Relaxed crystal structures

Cs4SnO4 (C2/c), relaxed in r2SCAN:
{"group": "C2/c", "cell": {"a": 7.412, "b": 13.278, "c": 10.098, "beta": 107.33}, "sites": [["Cs", "8f", 0.125, 0.1158, 0.4516], ["Cs", "8f", 0.2148, 0.3609, 0.1398], ["Sn", "4e", 0, 0.6258, 0.25], ["O", "8f", 0.0582, 0.2812, 0.6145], ["O", "8f", 0.2223, 0.4579, 0.8418]]}

Cs6Sn2O7 (P21/c), relaxed in r2SCAN:
{"group": "P2_1/n", "cell": {"a": 7.305, "b": 10.219, "c": 10.354, "beta": 91.87}, "sites": [["Cs", "4e", 0.2519, 0.0254, 0.541], ["Cs", "4e", 0.3842, 0.2861, 0.2756], ["Cs", "4e", 0.8849, 0.3509, 0.4218], ["Sn", "4e", -0.0538, 0.1399, 0.1293], ["O", "2a", 0, 0, 0], ["O", "4e", 0.077, 0.2915, 0.0631], ["O", "4e", 0.0474, 0.0848, 0.2973], ["O", "4e", 0.68, 0.1612, 0.125]]}

Rb6Sn2O7 (P21), relaxed in r2SCAN:
{"group": "P2_1", "cell": {"a": 6.975, "b": 9.818, "c": 9.948, "beta": 92.22}, "sites": [["Rb", "2a", 1.0084, 0.029, 0.2833], ["Rb", "2a", 0.5025, 0.9766, 0.1993], ["Rb", "2a", 0.1139, 0.2916, 0.0344], ["Rb", "2a", 0.3398, 0.7268, 0.4854], ["Rb", "2a", 0.6226, 0.3354, 0.1591], ["Rb", "2a", 0.8206, 0.6487, 0.3074], ["Sn", "2a", 0.693, 0.1426, 0.8732], ["Sn", "2a", 0.7886, 0.8639, 0.6171], ["O", "2a", 0.652, 0.0077, 0.7233], ["O", "2a", 0.8373, 0.29, 0.7931], ["O", "2a", 0.6591, 0.7007, 0.6799], ["O", "2a", 0.8222, 0.0705, 0.0353], ["O", "2a", 0.7177, 0.9071, 0.4309], ["O", "2a", 0.4324, 0.1949, 0.9159], ["O", "2a", 0.0631, 0.8597, 0.6645]]}

Cs4SnO4 (P-421c), relaxed in r2SCAN:
{"group": "P-42_1c", "cell": {"a": 8.22, "c": 7.059}, "sites": [["Cs", "8e", 0.4047, 0.2067, 0.9394], ["Sn", "2a", 0, 0, 0], ["O", "8e", 0.0624, 0.191, 0.1558]]}

Rb4SnO4 (P21/c), relaxed in r2SCAN:
{"group": "P2_1/c", "cell": {"a": 11.144, "b": 7.035, "c": 11.263, "beta": 111.14}, "sites": [["Rb", "4e", 0.0568, 0.0878, 0.1958], ["Rb", "4e", 0.1646, 0.6045, 0.0866], ["Rb", "4e", 0.3661, 0.6671, 0.8889], ["Rb", "4e", 0.4341, 0.1992, 0.7992], ["Sn", "4e", 0.2428, 0.1339, 0.9931], ["O", "4e", 0.0721, 0.2415, 0.9677], ["O", "4e", 0.225, 0.5003, 0.3342], ["O", "4e", 0.3055, 0.5346, 0.644], ["O", "4e", 0.3678, 0.1554, 0.5246]]}

Rb4SnO4 (P-421c), relaxed in r2SCAN:
{"group": "P-42_1c", "cell": {"a": 7.721, "c": 6.672}, "sites": [["Rb", "8e", 0.4172, 0.2039, 0.9532], ["Sn", "2a", 0, 0, 0], ["O", "8e", 0.0706, 0.2025, 0.1632]]}

Rb4SnO4 (P212121), relaxed in r2SCAN:
{"group": "P2_12_12_1", "cell": {"a": 7.631, "b": 7.943, "c": 13.609}, "sites": [["Rb", "4a", 0.0308, 0.1402, 0.3631], ["Rb", "4a", 0.0347, 0.9311, 0.9461], ["Rb", "4a", 0.1377, 0.1063, 0.7023], ["Rb", "4a", 0.1734, 0.2917, 0.0915], ["Sn", "4a", 0.2207, 0.5609, 0.3523], ["O", "4a", 0.028, 0.9941, 0.159], ["O", "4a", 0.1712, 0.5972, 0.9473], ["O", "4a", 0.1729, 0.4562, 0.7205], ["O", "4a", 0.2289, 0.7975, 0.3983]]}

Rb4SnO4 (P-43n), relaxed in r2SCAN:
{"group": "P-43n", "cell": {"a": 11.617}, "sites": [["Rb", "8e", 0.3326, 0.3326, 0.3326], ["Rb", "24i", 0.337, 0.1445, 0.0698], ["Sn", "2a", 0, 0, 0], ["Sn", "6c", 0.25, 0.5, 0], ["O", "8e", 0.098, 0.098, 0.098], ["O", "24i", 0.0959, 0.342, 0.3939]]}

Rb4SnO4 (I41/acd), relaxed in r2SCAN:
{"group": "I4_1/acd", "origin": 2, "cell": {"a": 9.827, "c": 15.954}, "sites": [["Rb", "16e", 0.141, 0, 0.25], ["Rb", "16f", 0.1255, 0.3755, 0.125], ["Sn", "8a", 0, 0.25, 0.375], ["O", "32g", 0.133, 0.3563, 0.3097]]}
